Relaxed point defects in Cs2TeS2 (Cmc21)

Each is one defect in a periodic cell, named by the atoms that it adds and removes. Nearby atoms may have rearranged, and its site needn't be the most stable one. Unless it was free, the lattice is the bulk crystal's, which may come from another functional.

Cs in place of one Te atom (Cs21S20Te9, charge +1, atomic moments summing to 1.2 μB), loosely relaxed in r2SCAN+rVV10:
50
Lattice="7.737 0 -8.1222 0 11.319 0 11.6055 5.6595 8.1222" pbc="T T T"
Cs 7.731 4.931 -6.715
Te 7.777 8.95 -5.42
Cs 7.754 1.23 -5.302
Cs 11.604 6.782 -5.144
S 13.406 3.685 -4.131
S 5.672 3.767 -4.053
S 9.8 3.882 -4.086
S 13.611 9.4 -3.985
S 5.956 9.604 -3.976
S 9.578 9.538 -3.912
Cs 7.732 6.548 -2.724
Cs 3.78 0.794 -2.584
Cs 15.446 6.391 -2.62
Cs 11.736 12.061 -2.507
Cs 7.811 2.573 -1.758
Te 11.586 8.131 -1.413
Te 3.85 8.179 -1.445
Te 15.547 13.833 -1.34
Cs 11.735 4.524 -1.142
Cs 3.788 4.563 -1.11
Cs 15.478 10.168 -1.039
Cs 7.751 10.177 -0.87
S 1.799 1.975 -0.006
S 5.712 7.517 -0.015
S 9.74 7.46 0.004
S 13.423 7.525 0.04
S 17.441 7.519 0.025
S 2.033 7.559 0.018
S 13.699 13.222 0.07
S 17.39 13.231 0.078
S 5.561 2.118 0.61
S 9.992 13.336 0.662
Cs 7.713 4.884 1.436
Cs 11.678 10.441 1.472
Cs 3.817 10.461 1.451
Cs 15.429 16.22 1.494
Te 3.95 2.871 2.546
Te 11.519 14.538 2.463
Te 7.709 8.774 2.704
Te 15.403 8.826 2.655
Cs 11.592 6.848 3.015
Cs 15.565 12.493 3.018
Cs 7.761 12.396 3.135
S 9.792 15.085 4.021
S 9.55 9.374 4.144
S 13.609 9.431 4.143
S 13.414 14.941 4.138
Cs 11.597 12.118 5.437
Te 11.522 8.185 6.707
Cs 11.614 15.851 7.043

Cs in place of one Te atom (Cs21S20Te9, charge -1), relaxed in r2SCAN+rVV10:
50
Lattice="7.737 0 -8.1222 0 11.319 0 11.6055 5.6595 8.1222" pbc="T T T"
Cs 7.816 4.937 -6.721
Te 7.806 8.962 -5.418
Cs 7.808 1.276 -5.33
Cs 11.612 6.743 -5.123
S 13.445 3.695 -4.052
S 5.641 3.821 -4.132
S 9.747 3.927 -3.991
S 13.594 9.401 -3.964
S 5.957 9.622 -4.015
S 9.598 9.541 -3.891
Cs 7.771 6.539 -2.717
Cs 3.778 0.822 -2.594
Cs 15.462 6.332 -2.636
Cs 11.671 12.216 -2.6
Cs 7.747 2.468 -1.808
Te 3.853 8.232 -1.455
Te 11.585 8.147 -1.407
Te 15.594 13.803 -1.374
Cs 11.703 4.498 -1.069
Cs 3.822 4.557 -1.058
Cs 15.469 10.163 -1.051
Cs 7.686 10.167 -0.859
S 1.768 1.964 -0.052
S 5.733 7.48 -0.014
S 9.737 7.505 0.023
S 13.435 7.517 0.026
S 17.417 7.514 0.032
S 2.05 7.601 0.034
S 13.728 13.162 0.012
S 17.404 13.236 0.128
S 5.585 2.014 0.54
S 9.938 13.361 0.569
Cs 7.746 4.775 1.464
Cs 3.84 10.516 1.463
Cs 11.602 10.493 1.462
Cs 15.369 16.181 1.492
Te 3.974 3.015 2.486
Te 11.578 14.313 2.517
Te 15.341 8.851 2.639
Te 7.691 8.747 2.73
Cs 11.615 6.682 3.006
Cs 15.455 12.536 3.037
Cs 7.769 12.416 3.074
S 9.558 9.343 4.145
S 9.835 15.048 4.065
S 13.555 9.436 4.153
S 13.54 15.131 4.278
Cs 11.629 12.167 5.484
Te 11.481 8.181 6.673
Cs 11.617 15.852 7.031

Cs in place of one Te atom (Cs21S20Te9, charge -3), loosely relaxed in r2SCAN+rVV10:
50
Lattice="7.737 0 -8.1222 0 11.319 0 11.6055 5.6595 8.1222" pbc="T T T"
Cs 7.735 5.012 -6.727
Te 7.478 9.003 -5.613
Cs 7.623 1.364 -5.382
Cs 11.492 6.782 -5.134
S 13.429 3.763 -4.087
S 5.689 4.038 -4.07
S 9.748 3.94 -4.012
S 6.144 9.877 -3.734
S 10.054 9.308 -3.222
Cs 7.764 6.701 -2.744
Cs 3.75 0.807 -2.617
Cs 15.245 6.411 -2.501
Cs 11.671 12.31 -2.543
Cs 7.675 2.395 -1.895
Te 15.409 13.755 -1.575
Te 3.849 8.258 -1.502
Te 11.59 8.398 -1.495
Cs 3.835 4.546 -1.101
Cs 15.303 10.106 -1.058
Cs 11.717 4.657 -1.008
Cs 7.797 10.212 -0.712
S 17.273 12.939 -0.298
S 2.014 7.549 -0.069
S 17.433 7.542 -0.1
S 1.806 1.921 -0.008
S 5.696 7.53 0.014
S 9.904 7.56 0.073
S 13.686 13.239 0.051
S 5.54 1.946 0.522
S 9.898 13.4 0.509
S 13.785 7.434 0.57
Cs 7.697 4.788 1.406
Cs 11.689 10.467 1.512
Cs 15.63 16.039 1.549
Cs 3.586 10.462 1.571
Te 3.912 3.068 2.482
Te 15.383 8.705 2.506
Te 11.517 14.302 2.487
Te 7.8 8.697 2.737
Cs 7.715 12.376 2.979
Cs 15.648 12.543 2.956
Cs 11.628 6.644 3.062
S 5.882 9.384 4.025
S 9.748 14.997 4.028
S 13.635 9.33 4.097
S 9.601 9.351 4.207
S 13.514 15.047 4.257
Cs 11.741 12.078 5.338
Te 11.58 8.158 6.638
Cs 11.478 15.77 6.986

Cs in place of one Te atom (Cs21S20Te9, charge +2, atomic moments summing to 0.6 μB), relaxed in r2SCAN+rVV10:
50
Lattice="7.737 0 -8.1222 0 11.319 0 11.6055 5.6595 8.1222" pbc="T T T"
Cs 7.781 4.909 -6.694
Te 7.719 8.917 -5.425
Cs 7.775 1.19 -5.276
Cs 11.519 6.803 -5.117
S 13.415 3.711 -4.135
S 9.808 3.828 -4.068
S 5.758 3.719 -4.003
S 13.589 9.384 -3.961
S 5.896 9.551 -3.965
S 9.53 9.514 -3.935
Cs 7.728 6.511 -2.724
Cs 15.402 6.489 -2.6
Cs 11.805 12.056 -2.625
Cs 3.908 0.834 -2.492
Cs 7.959 2.555 -1.654
Te 11.563 8.135 -1.366
Te 3.806 8.177 -1.432
Te 15.586 13.855 -1.387
Cs 11.751 4.543 -1.237
Cs 3.799 4.567 -1.073
Cs 15.501 10.178 -1.007
Cs 7.728 10.109 -0.924
S 1.826 1.939 0.018
S 9.719 7.413 0.024
S 1.984 7.54 0.003
S 5.655 7.541 -0.032
S 17.467 7.496 0.046
S 17.413 13.234 0.047
S 13.722 13.286 -0.007
S 13.413 7.526 0.07
S 5.623 2.08 0.589
S 10.226 13.34 0.971
Cs 7.53 4.989 1.441
Cs 3.822 10.46 1.464
Cs 11.969 10.507 1.494
Cs 15.44 16.182 1.466
Te 11.259 14.957 2.37
Te 3.961 2.942 2.507
Te 7.676 8.803 2.703
Te 15.496 8.751 2.722
Cs 11.551 7.061 3.041
Cs 15.697 12.406 2.963
Cs 7.709 12.427 3.142
S 13.099 14.41 3.705
S 9.514 9.484 4.099
S 9.657 15.253 4.059
S 13.708 9.397 4.204
Cs 11.489 11.97 5.471
Te 11.555 8.165 6.75
Cs 11.649 15.812 7.005

Cs in place of one S atom (Cs21S19Te10, charge +1), loosely relaxed in r2SCAN+rVV10:
50
Lattice="7.737 0 -8.1222 0 11.319 0 11.6055 5.6595 8.1222" pbc="T T T"
Cs 9.491 0.912 -6.86
Cs 7.611 5.058 -6.68
Te 7.71 9.003 -5.564
Cs 11.469 6.844 -5.04
Cs 7 1.124 -4.467
S 9.757 3.562 -4.237
S 9.579 9.768 -4.223
S 5.901 9.301 -3.982
S 5.635 4.084 -3.921
S 13.53 3.91 -3.827
S 13.76 9.246 -3.811
Cs 7.874 6.474 -2.727
Cs 3.605 0.803 -2.647
Cs 11.682 12.05 -2.605
Te 3.847 8.181 -1.474
Te 11.674 8.148 -1.383
Te 15.443 13.792 -1.417
Te 7.694 2.563 -1.257
Cs 7.823 10.167 -1.101
Cs 11.498 4.507 -1.037
Cs 3.74 4.574 -1.032
Cs 15.728 10.107 -0.99
S 5.68 7.389 -0.099
S 9.791 7.568 0.021
S 13.607 13.23 0.034
S 5.794 1.858 0.073
S 13.49 7.504 0.064
S 2.043 7.804 0.088
S 9.52 13.146 0.105
S 17.277 13.21 0.05
S 17.992 7.54 0.298
Cs 11.658 10.564 1.372
Cs 15.504 16.232 1.413
Cs 7.722 5.007 1.505
Cs 4.633 10.195 1.488
Te 11.593 14.519 2.608
Te 4.134 3.225 2.733
Te 7.77 8.799 2.675
Te 15.513 8.908 2.727
Cs 11.528 6.856 3.005
Cs 15.336 12.534 2.984
Cs 7.687 12.462 3.066
S 9.601 9.569 3.98
S 9.721 15.064 4.027
S 13.6 9.439 4.079
S 13.4 15.19 4.074
Cs 11.649 12.125 5.479
Cs 8.031 6.537 5.62
Te 11.849 8.278 6.645
Cs 11.382 15.804 6.889

Cs in place of one S atom (Cs21S19Te10, charge +3), relaxed in r2SCAN+rVV10:
50
Lattice="7.737 0 -8.1222 0 11.319 0 11.6055 5.6595 8.1222" pbc="T T T"
Cs 7.519 5.132 -6.727
Te 7.831 8.901 -5.536
Cs 11.537 6.76 -5.027
Cs 7.495 1.124 -4.854
S 9.717 3.7 -4.281
S 5.973 9.372 -4.071
S 5.664 3.846 -4.045
S 9.614 9.519 -4.032
S 13.484 3.778 -3.841
Cs 4.083 0.586 -2.857
Cs 7.846 6.474 -2.683
Cs 15.468 6.312 -2.504
Cs 11.569 12.081 -2.546
Te 15.382 13.781 -1.416
Te 7.547 2.476 -1.341
Te 11.604 8.151 -1.341
Te 3.991 8.285 -1.283
Cs 4.181 4.729 -1.063
Cs 7.815 10.165 -1.055
Cs 11.471 4.459 -1.04
Cs 15.382 10.213 -0.909
S 17.777 7.714 -0.043
S 17.248 13.243 0.032
S 5.691 1.752 0.057
S 13.455 7.511 0.069
S 9.75 7.551 0.082
S 2.119 7.672 0.092
S 9.395 13.196 0.067
S 13.583 13.208 0.088
Cs 2.036 1.837 0.222
S 5.824 7.595 0.153
Cs 15.444 16.158 1.394
Cs 7.75 4.868 1.511
Cs 11.669 10.547 1.469
Cs 4.185 10.335 1.68
Te 4.061 3.162 2.727
Te 15.386 8.827 2.74
Te 11.604 14.443 2.666
Cs 11.632 6.686 2.818
Te 7.813 8.649 2.763
Cs 7.667 12.447 3.052
Cs 15.413 12.519 3.06
S 9.74 15.025 4.082
S 13.415 15.137 4.122
S 6.036 9.238 4.225
S 9.615 9.527 4.264
S 13.644 9.282 4.364
Cs 11.708 12.233 5.554
Te 11.074 8.375 5.998
Cs 11.418 15.807 6.942

Cs in place of one S atom (Cs21S19Te10, charge +2, atomic moments summing to 0.6 μB), loosely relaxed in r2SCAN+rVV10:
50
Lattice="7.737 0 -8.1222 0 11.319 0 11.6055 5.6595 8.1222" pbc="T T T"
Cs 7.578 5.068 -6.71
Te 7.712 9.012 -5.59
Cs 11.421 6.815 -5.049
Cs 7.014 1.174 -4.582
S 9.714 3.57 -4.288
S 9.588 9.84 -4.301
S 5.905 9.323 -4.012
S 5.573 4.063 -3.928
S 13.507 3.856 -3.848
S 13.846 9.154 -3.84
Cs 3.637 0.772 -2.667
Cs 7.831 6.458 -2.742
Cs 11.627 12.087 -2.619
Cs 15.691 6.399 -2.467
Te 3.898 8.19 -1.454
Te 11.698 8.148 -1.377
Te 15.412 13.778 -1.443
Te 7.609 2.53 -1.303
Cs 11.474 4.49 -1.082
Cs 7.813 10.159 -1.139
Cs 3.735 4.592 -1.009
Cs 15.652 10.125 -0.97
S 5.728 7.399 -0.077
S 9.799 7.586 -0.001
S 13.583 13.224 0.02
S 17.262 13.203 0.017
S 5.742 1.829 0.076
S 13.508 7.497 0.065
S 2.057 7.848 0.07
S 9.455 13.16 0.062
S 17.944 7.569 0.176
Cs 1.819 0.936 1.114
Cs 11.647 10.6 1.355
Cs 15.481 16.173 1.395
Cs 7.702 4.973 1.488
Cs 4.648 10.173 1.524
Te 11.579 14.491 2.591
Te 4.101 3.214 2.695
Te 15.438 8.896 2.737
Te 7.919 8.711 2.772
Cs 11.597 6.795 2.922
Cs 15.335 12.541 2.972
Cs 7.699 12.453 3.051
S 9.705 15.057 3.997
S 9.717 9.535 4.076
S 13.546 9.467 4.098
S 13.384 15.163 4.063
Cs 11.692 12.193 5.495
Te 11.689 8.301 6.49
Cs 11.348 15.802 6.851

Te in place of one Cs atom (Cs19S20Te11, charge +1), loosely relaxed in r2SCAN+rVV10:
50
Lattice="7.737 0 -8.1222 0 11.319 0 11.6055 5.6595 8.1222" pbc="T T T"
Cs 7.396 4.938 -6.695
Te 8.608 1.325 -5.7
Te 7.81 9.089 -5.402
Cs 11.604 6.741 -5.12
S 9.62 3.304 -4.498
S 13.345 3.767 -3.997
S 5.663 3.794 -3.863
S 9.648 9.3 -3.879
S 5.951 9.456 -3.938
Cs 7.718 6.455 -2.679
Cs 11.586 12.049 -2.701
Cs 4.041 0.743 -2.601
Cs 15.41 6.36 -2.579
Te 7.64 2.491 -1.366
Te 3.872 8.127 -1.351
Te 11.624 8.086 -1.369
Te 15.391 13.834 -1.332
Cs 3.73 4.536 -1.048
Cs 11.575 4.461 -0.997
Cs 7.782 10.141 -1
Cs 15.364 10.197 -0.956
S 17.419 7.589 -0.002
S 9.523 13.194 0.012
S 5.726 7.48 0.064
S 9.777 7.475 0.056
S 13.449 7.499 0.092
S 2.028 7.609 0.121
S 13.563 13.155 0.089
S 17.252 13.33 0.11
S 1.691 1.771 0.234
S 5.866 1.904 0.192
Cs 7.771 4.921 1.45
Cs 3.958 10.43 1.524
Cs 11.549 10.554 1.456
Cs 15.57 16.282 1.522
Te 4.148 3.017 2.408
Te 11.609 14.519 2.698
Te 7.89 8.787 2.808
Te 15.442 8.868 2.8
Cs 11.659 6.818 3.011
Cs 7.793 12.476 3.103
Cs 15.435 12.535 3.069
S 5.986 9.372 4.141
S 9.758 15.147 4.119
S 13.439 15.156 4.144
S 13.559 9.531 4.157
S 9.683 9.468 4.321
Cs 11.616 12.216 5.579
Te 11.304 8.247 6.548
Cs 11.555 15.882 7.05

Te in place of one Cs atom (Cs19S20Te11, charge -1), loosely relaxed in r2SCAN+rVV10:
50
Lattice="7.737 0 -8.1222 0 11.319 0 11.6055 5.6595 8.1222" pbc="T T T"
Te 7.784 6.257 -6.098
Te 7.794 8.94 -5.626
Te 11.563 3.097 -5.426
Cs 7.673 1.391 -5.21
Cs 11.56 6.747 -5.151
S 13.44 3.767 -4.058
S 5.988 9.441 -4.148
S 9.582 9.394 -4.102
S 9.819 3.662 -3.876
S 5.562 3.664 -3.775
Cs 15.418 6.446 -2.692
Cs 3.917 0.718 -2.629
Cs 11.624 12.033 -2.64
Cs 7.741 6.272 -2.521
Te 4.114 8.195 -1.499
Te 15.275 13.885 -1.473
Te 7.708 2.413 -1.404
Te 11.622 8.125 -1.39
Cs 7.787 10.093 -1.092
Cs 11.657 4.471 -1.016
Cs 3.65 4.526 -0.903
Cs 15.677 10.206 -0.931
S 2.223 7.695 -0.082
S 17.167 13.398 -0.056
S 1.852 1.674 0.043
S 17.422 7.319 0.019
S 9.568 13.147 0.034
S 5.884 1.846 0.076
S 5.814 7.524 0.097
S 9.803 7.493 0.067
S 13.474 7.588 0.05
S 13.554 13.112 0.056
Cs 7.716 4.847 1.391
Cs 3.953 10.485 1.409
Cs 11.575 10.53 1.435
Cs 15.366 16.17 1.412
Te 7.742 8.833 2.662
Te 11.615 14.433 2.676
Te 15.422 8.804 2.774
Cs 11.624 6.804 3.047
Cs 15.585 12.414 2.952
Cs 7.751 12.466 3.025
S 5.923 9.42 4.139
S 9.58 9.433 4.111
S 13.538 9.488 4.121
S 13.487 15.008 4.094
S 9.754 15.137 4.054
Cs 11.61 12.071 5.672
Te 11.577 8.116 6.866
Cs 11.633 15.81 6.9

Te in place of one Cs atom (Cs19S20Te11, charge -3), loosely relaxed in r2SCAN+rVV10:
50
Lattice="7.737 0 -8.1222 0 11.319 0 11.6055 5.6595 8.1222" pbc="T T T"
Te 7.704 5.289 -6.604
Te 11.428 3.193 -5.469
Te 7.906 9.072 -5.413
Cs 7.587 1.549 -5.286
Cs 11.183 6.886 -5.149
S 6.027 9.552 -3.979
S 9.681 10.026 -4.026
S 9.854 3.667 -3.715
S 5.378 3.606 -3.526
Cs 7.628 6.312 -2.922
Cs 15.315 6.419 -2.759
Cs 3.85 0.656 -2.587
Cs 11.881 12.191 -2.572
Te 7.685 2.449 -1.464
Te 4.111 8.226 -1.481
Te 15.235 13.924 -1.471
Te 11.751 8.18 -1.428
Cs 7.838 10.141 -1.079
Cs 11.905 4.433 -1.032
Cs 3.31 4.549 -0.825
Cs 15.935 10.297 -0.727
S 1.711 1.505 -0.082
S 17.331 7.183 -0.123
S 9.856 7.438 -0.128
S 2.226 7.776 -0.096
S 9.55 13.201 -0.006
S 5.878 1.92 0.053
S 5.819 7.52 0.082
S 13.546 7.61 0.078
S 13.785 13.047 0.32
S 17.943 12.808 0.658
Cs 7.817 4.928 1.193
Cs 3.933 10.597 1.352
Cs 11.565 10.582 1.386
Cs 15.501 16.039 1.51
Te 7.752 8.887 2.61
Te 11.614 14.42 2.645
Te 15.396 8.765 2.861
Cs 11.595 6.767 2.956
Cs 15.741 12.367 3.148
Cs 7.626 12.597 3.072
S 5.621 4.177 3.674
S 9.72 15.203 3.949
S 13.426 9.442 4.08
S 5.923 9.47 4.058
S 9.579 9.466 4.085
S 13.407 14.981 4.163
Cs 11.555 11.983 5.772
Te 11.474 7.918 6.688
Cs 11.349 15.596 7.057

Te in place of one Cs atom (Cs19S20Te11, charge -2, atomic moments summing to 0.6 μB), relaxed in r2SCAN+rVV10:
50
Lattice="7.737 0 -8.1222 0 11.319 0 11.6055 5.6595 8.1222" pbc="T T T"
Te 7.704 5.986 -6.474
Te 7.892 8.843 -5.459
Te 11.505 3.111 -5.436
Cs 7.668 1.4 -5.233
Cs 11.437 6.749 -5.164
S 13.413 3.829 -4.131
S 5.989 9.599 -4.141
S 9.727 9.592 -3.957
S 9.832 3.628 -3.798
S 5.515 3.642 -3.703
Cs 7.722 6.289 -2.751
Cs 15.401 6.427 -2.682
Cs 3.882 0.714 -2.602
Cs 11.715 12.097 -2.61
Te 4.166 8.216 -1.489
Te 15.19 13.897 -1.458
Te 7.68 2.425 -1.403
Te 11.659 8.151 -1.423
Cs 7.778 10.103 -1.099
Cs 11.675 4.487 -1.002
Cs 3.579 4.541 -0.887
Cs 15.727 10.207 -0.883
S 2.259 7.656 -0.1
S 17.119 13.345 -0.096
S 1.829 1.666 0.021
S 17.42 7.287 -0.025
S 9.827 7.476 0.004
S 9.541 13.161 0.041
S 5.873 1.867 0.103
S 5.861 7.478 0.089
S 13.487 7.58 0.064
S 13.535 13.124 0.155
Cs 7.757 4.853 1.365
Cs 3.907 10.502 1.419
Cs 11.548 10.531 1.425
Cs 15.404 16.164 1.419
Te 7.78 8.835 2.642
Te 11.592 14.444 2.681
Te 15.423 8.803 2.797
Cs 11.637 6.791 3.044
Cs 15.695 12.434 2.986
Cs 7.732 12.477 3.046
S 5.949 9.424 4.097
S 9.605 9.437 4.121
S 13.515 9.499 4.103
S 13.455 15.022 4.108
S 9.749 15.148 4.091
Cs 11.626 12.054 5.723
Te 11.567 8.064 6.804
Cs 11.62 15.752 7.039

Te in place of one S atom (Cs20S19Te11, charge -2), loosely relaxed in r2SCAN+rVV10:
50
Lattice="7.737 0 -8.1222 0 11.319 0 11.6055 5.6595 8.1222" pbc="T T T"
Cs 7.682 4.875 -6.596
Te 7.665 8.651 -5.552
Cs 11.591 6.659 -5.102
Cs 7.748 1.023 -4.932
S 5.689 3.682 -4.03
S 9.996 3.674 -4.048
S 9.59 9.336 -3.961
S 5.905 9.352 -4.017
S 13.591 9.393 -3.978
S 13.928 3.668 -3.285
Cs 3.872 0.785 -2.704
Cs 7.827 6.383 -2.702
Cs 15.522 6.64 -2.561
Cs 11.672 12.155 -2.644
Te 15.468 14.083 -1.522
Te 7.833 2.511 -1.379
Te 3.9 8.167 -1.442
Te 11.504 8.176 -1.411
Cs 4.058 4.592 -1.169
Cs 7.765 10.151 -1.113
Cs 11.63 4.532 -0.957
Cs 15.609 10.305 -1.031
S 5.927 1.801 -0.085
S 2.065 7.519 -0.013
S 5.743 7.5 -0.004
S 13.758 13.258 0.025
S 9.69 7.502 0.058
S 13.387 7.661 0.054
S 9.617 13.213 0.124
Te 1.969 2.104 0.246
S 17.348 7.455 0.304
S 17.53 13.22 0.463
Cs 11.694 10.622 1.358
Cs 3.856 10.379 1.5
Cs 15.428 16.138 1.491
Cs 7.533 4.813 1.58
Te 3.89 2.889 2.4
Te 7.595 8.884 2.536
Te 15.432 8.841 2.613
Te 11.701 14.509 2.702
Cs 11.53 6.876 3.027
Cs 7.587 12.52 3.01
Cs 15.441 12.467 3.034
S 9.476 9.641 3.827
S 9.783 15.134 4.012
S 13.604 9.484 4.1
S 13.457 15.127 4.244
Cs 11.461 12.101 5.607
Te 11.116 8.13 6.629
Cs 11.48 15.813 7.144

Te in place of one S atom (Cs20S19Te11, charge -1, atomic moments summing to 0.6 μB), loosely relaxed in r2SCAN+rVV10:
50
Lattice="7.737 0 -8.1222 0 11.319 0 11.6055 5.6595 8.1222" pbc="T T T"
Cs 7.702 4.924 -6.689
Te 7.73 8.826 -5.462
Cs 11.642 6.69 -5.085
Cs 7.642 1.13 -4.92
S 5.704 3.819 -4.047
S 9.858 3.753 -4.036
S 5.894 9.433 -4.006
S 9.576 9.366 -3.988
S 13.592 9.386 -3.939
S 13.592 3.752 -3.7
Cs 3.904 0.816 -2.668
Cs 7.809 6.398 -2.661
Cs 15.534 6.502 -2.618
Cs 11.615 12.097 -2.622
Te 15.447 13.857 -1.451
Te 11.542 8.134 -1.368
Te 3.853 8.175 -1.419
Te 7.823 2.5 -1.342
Cs 4.036 4.571 -1.106
Cs 7.755 10.168 -1.054
Cs 15.545 10.176 -1.069
Cs 11.6 4.503 -1.009
S 5.941 1.84 0.006
S 2.042 7.53 0.044
S 5.716 7.527 -0.008
S 13.641 13.189 0.03
S 9.711 7.5 0.087
S 13.414 7.581 0.06
S 9.623 13.175 0.127
S 17.322 13.204 0.068
S 17.426 7.498 0.183
Te 2.074 1.971 0.394
Cs 11.611 10.542 1.43
Cs 15.437 16.196 1.424
Cs 7.609 4.853 1.541
Cs 3.986 10.392 1.517
Te 3.934 3.061 2.618
Te 7.599 8.838 2.595
Te 15.455 8.87 2.638
Te 11.658 14.509 2.682
Cs 11.585 6.836 3.045
Cs 7.675 12.476 3.041
Cs 15.469 12.493 2.997
S 9.478 9.446 3.978
S 13.635 9.485 4.117
S 9.788 15.102 4.08
S 13.472 15.131 4.162
Cs 11.578 12.083 5.501
Te 11.293 8.22 6.635
Cs 11.579 15.865 7.115

S in place of one Cs atom (Cs19S21Te10, charge +1), loosely relaxed in r2SCAN+rVV10:
50
Lattice="7.737 0 -8.1222 0 11.319 0 11.6055 5.6595 8.1222" pbc="T T T"
Cs 7.75 4.556 -6.558
S 6.782 0.996 -6.4
Te 7.67 9.343 -5.485
Te 11.634 3.191 -5.369
Cs 11.674 6.832 -5.099
S 13.5 3.774 -3.966
S 5.881 9.354 -3.989
S 9.515 9.382 -4.029
S 5.618 3.789 -3.91
S 9.825 3.824 -3.928
Cs 7.744 6.429 -2.668
Cs 15.418 6.395 -2.654
Cs 4.125 0.752 -2.603
Cs 11.511 12.119 -2.621
Te 7.747 2.497 -1.4
Te 11.603 8.198 -1.382
Te 3.873 8.176 -1.293
Te 15.538 13.798 -1.305
Cs 11.652 4.508 -0.999
Cs 7.763 10.224 -0.989
Cs 15.518 10.176 -0.964
Cs 3.928 4.565 -0.947
S 1.91 1.905 -0.064
S 17.629 7.313 0.002
S 9.768 7.548 0.03
S 13.448 7.588 0.033
S 13.661 13.127 0.048
S 5.945 1.934 0.122
S 2.034 7.564 0.139
S 5.759 7.595 0.096
S 9.586 13.25 0.075
S 17.372 13.229 0.173
Cs 7.753 4.885 1.436
Cs 15.298 4.905 1.508
Cs 11.503 10.575 1.476
Cs 3.849 10.664 1.494
Te 7.753 8.845 2.726
Te 11.629 14.474 2.705
Te 15.401 8.807 2.809
Cs 11.618 6.796 2.95
Cs 15.428 12.436 3.046
Cs 7.79 12.493 3.077
S 5.918 9.508 4.14
S 9.799 15.149 4.124
S 9.586 9.34 4.236
S 13.542 9.523 4.176
S 13.47 15.065 4.162
Cs 11.582 12.132 5.588
Te 11.885 8.163 6.487
Cs 11.718 15.82 7.014

S in place of one Cs atom (Cs19S21Te10, charge -1), loosely relaxed in r2SCAN+rVV10:
50
Lattice="7.737 0 -8.1222 0 11.319 0 11.6055 5.6595 8.1222" pbc="T T T"
S 7.708 4.54 -7.992
Te 7.794 8.997 -5.483
Te 11.611 3.142 -5.346
Cs 7.692 1.421 -5.156
Cs 11.48 6.783 -5.12
S 13.485 3.785 -3.975
S 9.615 9.518 -3.98
S 5.956 9.567 -4.029
S 13.666 9.43 -3.946
S 9.844 3.759 -3.843
S 5.552 3.772 -3.728
Cs 7.728 6.393 -2.805
Cs 15.347 6.453 -2.653
Cs 4.004 0.739 -2.579
Cs 11.639 12.067 -2.566
Te 7.711 2.483 -1.352
Te 11.621 8.146 -1.39
Te 3.97 8.182 -1.394
Te 15.397 13.861 -1.353
Cs 11.673 4.495 -0.981
Cs 7.766 10.141 -1.031
Cs 3.575 4.534 -0.823
Cs 15.753 10.19 -0.832
S 1.873 1.467 0.049
S 17.44 7.116 0.004
S 9.779 7.47 0.02
S 5.898 1.904 0.138
S 5.773 7.49 0.065
S 13.457 7.617 0.096
S 2.119 7.693 0.05
S 13.624 13.135 0.133
S 9.566 13.186 0.079
S 17.264 13.376 0.075
Cs 7.699 4.898 1.409
Cs 11.584 10.554 1.44
Cs 3.963 10.5 1.496
Cs 15.385 16.185 1.482
Te 11.606 14.536 2.634
Te 7.741 8.857 2.685
Te 15.412 8.87 2.84
Cs 15.644 12.469 3.045
Cs 11.61 6.853 3.067
Cs 7.767 12.481 3.075
S 9.584 9.448 4.135
S 13.452 15.083 4.101
S 9.759 15.2 4.052
S 13.517 9.514 4.17
Cs 11.584 12.192 5.518
Cs 11.622 15.732 6.977
Te 11.599 8.185 7.179

S in place of one Cs atom (Cs19S21Te10, charge -3), loosely relaxed in r2SCAN+rVV10:
50
Lattice="7.737 0 -8.1222 0 11.319 0 11.6055 5.6595 8.1222" pbc="T T T"
S 7.151 6.696 -6.68
Te 8.206 8.618 -5.298
Cs 7.814 1.165 -5.143
Cs 11.452 6.877 -5.097
S 6.207 9.325 -4.081
S 9.791 3.77 -3.893
S 5.567 3.501 -3.832
S 9.961 9.815 -3.605
Cs 7.593 6.208 -2.762
Cs 3.968 0.576 -2.658
Cs 15.411 6.376 -2.633
Cs 11.691 12.319 -2.504
Te 11.686 8.273 -1.465
Te 14.788 13.913 -1.476
Te 7.638 2.422 -1.376
Te 4.156 8.121 -1.44
Cs 3.653 4.441 -0.989
Cs 11.678 4.546 -1.012
Cs 7.778 10.111 -1.034
Cs 15.543 10.222 -0.884
S 9.837 7.533 -0.074
S 2.246 7.569 -0.087
S 1.843 1.551 -0.041
S 5.817 1.811 0.092
S 17.424 7.294 0.087
S 5.863 7.451 0.135
S 13.479 7.477 0.089
S 17.25 13.071 0.109
S 9.49 13.231 0.101
S 13.509 13.04 0.424
Cs 7.944 4.937 1.311
Cs 3.837 10.492 1.499
Cs 11.464 10.489 1.458
Cs 15.514 15.951 1.469
Te 3.714 3.224 2.57
Te 15.394 8.671 2.727
Te 7.827 8.849 2.706
Te 11.627 14.399 2.681
Cs 11.624 6.745 3.038
Cs 15.697 12.308 3.054
Cs 7.636 12.569 3.141
S 5.652 4.131 3.659
S 13.536 9.41 4.098
S 5.954 9.474 4.074
S 9.78 15.137 4.109
S 9.628 9.406 4.224
S 13.448 14.946 4.191
Cs 11.571 12.017 5.731
Te 11.536 7.978 6.819
Cs 11.499 15.633 7.18
